Relaxed point defects in Nd3Mg13Lu4 (P4/mmm)

Each is one defect in a periodic cell, named by the atoms that it adds and removes. Nearby atoms may have rearranged, and its site needn't be the most stable one. Unless it was free, the lattice is the bulk crystal's, which may come from another functional.

One interstitial H atom (HLu4Mg13Nd3), relaxed in r2SCAN with the lattice free:
21
Lattice="5.2579 -0.0228 0.0158 -0.0228 5.2579 0.0158 0.0563 0.0564 18.4921" pbc="T T T"
Mg 5.136 2.521 1.842
Mg 2.508 5.149 1.842
Mg 5.147 5.16 3.638
Nd 2.494 2.508 3.71
Mg 5.098 2.715 5.583
Mg 2.702 5.111 5.583
H 1.438 1.452 5.948
Lu 0.08 0.094 7.316
Lu 2.558 2.572 7.444
Mg 5.196 2.663 9.213
Mg 2.649 5.21 9.213
Lu 2.581 2.594 11.006
Lu 5.242 5.256 11.089
Mg 5.208 2.613 12.925
Mg 2.6 5.221 12.925
Nd 2.578 2.591 14.832
Mg 5.208 5.222 14.807
Mg 5.202 2.584 16.654
Mg 2.57 5.215 16.654
Mg 2.573 2.587 18.493
Nd 5.191 5.204 18.483
